Relaxed surfaces of Cu2CdGeTe3Se (Cm)

Miller indices refer to the conventional cell with roughly a = 8.7 Å, b = 8.7 Å, c = 7.3 Å, beta = 125.9°. A slab's termination, or an adsorbate's site, needn't be the most stable one. Unless it was free, the lattice is the bulk crystal's, which may come from another functional.

A (001) slab (3 Cd, 6 Cu, 3 Ge, 3 Se and 9 Te atoms), relaxed in r2SCAN+rVV10 with the first 14 atoms held:
24
Lattice="6.0009 0 0 0.0339 6.0008 0 0 0 31.7219" pbc="T T F"
Te 0.062 3.125 11.575
Te 2.909 5.956 11.575
Cu 1.559 1.616 12.971
Cu 4.41 4.451 12.971
Te 5.805 0.197 14.173
Se 3.045 2.973 14.268
Cd 1.484 4.542 15.721
Ge 4.365 1.646 15.753
Te 2.999 0.172 17.355
Te 5.846 3.002 17.355
Cu 1.346 1.498 18.751
Cu 4.53 4.664 18.751
Se 5.982 0.02 20.049
Te 2.775 3.244 19.954
Te 2.699 3.09 8.202
Cu 4.538 4.645 8.253
Se 0.212 0.089 8.398
Cd 4.456 1.551 9.85
Ge 1.408 4.621 9.912
Cd 4.413 1.581 21.593
Ge 1.34 4.692 21.587
Te 2.514 0.278 23.276
Te 0.121 3.108 23.276
Cu 4.325 4.684 23.367

A (010) slab (3 Cd, 6 Cu, 3 Ge, 3 Se and 9 Te atoms), relaxed in r2SCAN+rVV10:
24
Lattice="7.1249 0 0 -2.1778 6.8659 0 0 0 26.9109" pbc="T T F"
Te 2.364 5.983 6.838
Cu 4.521 6.32 7.839
Te 3.234 2.645 8.878
Ge 3.638 0.056 9.007
Se -0.886 6.199 9.287
Cd 5.645 3.669 9.635
Cu 0.087 0.036 11.23
Te 2.664 6.034 11.161
Cu 2.736 3.469 11.266
Te 0.306 2.553 11.417
Cd 3.599 0.212 13.455
Se 3.664 2.879 13.455
Ge -1.083 3.421 13.455
Te -1.199 6.033 13.455
Te 0.306 2.553 15.494
Cu 2.736 3.469 15.645
Cu 0.087 0.036 15.681
Te 2.664 6.034 15.749
Cd 5.645 3.669 17.276
Se -0.886 6.199 17.623
Ge 3.638 0.056 17.904
Te 3.234 2.645 18.033
Cu 4.521 6.32 19.072
Te 2.364 5.983 20.073

A (001) slab (4 Cd, 8 Cu, 4 Ge, 4 Se and 12 Te atoms), relaxed in r2SCAN+rVV10 with the first 10 atoms held:
32
Lattice="6.0009 0 0 0.0339 6.0008 0 0 0 37.5026" pbc="T T F"
Cd 1.484 4.542 15.721
Ge 4.365 1.646 15.753
Te 2.999 0.172 17.355
Te 5.846 3.002 17.355
Cu 1.346 1.498 18.751
Cu 4.53 4.664 18.751
Se 5.982 0.02 20.049
Te 2.775 3.244 19.954
Cd 4.421 1.589 21.502
Ge 1.334 4.693 21.534
Te 2.691 3.101 8.13
Cu 4.538 4.648 8.186
Se 0.225 0.079 8.329
Cd 4.457 1.547 9.743
Ge 1.411 4.618 9.863
Te 0.03 3.115 11.5
Te 2.935 5.968 11.502
Cu 1.554 1.619 12.891
Cu 4.411 4.457 12.918
Te 5.82 0.192 14.13
Se 3.033 2.979 14.211
Te 2.806 0.04 23.193
Te 5.962 3.211 23.195
Cu 1.477 1.704 24.573
Cu 4.317 4.531 24.628
Te 5.76 0.271 25.805
Se 2.92 3.058 25.914
Ge 4.287 1.722 27.417
Cd 1.386 4.616 27.489
Te 3.078 0.152 29.132
Te 5.478 3.299 29.133
Cu 1.272 1.721 29.217
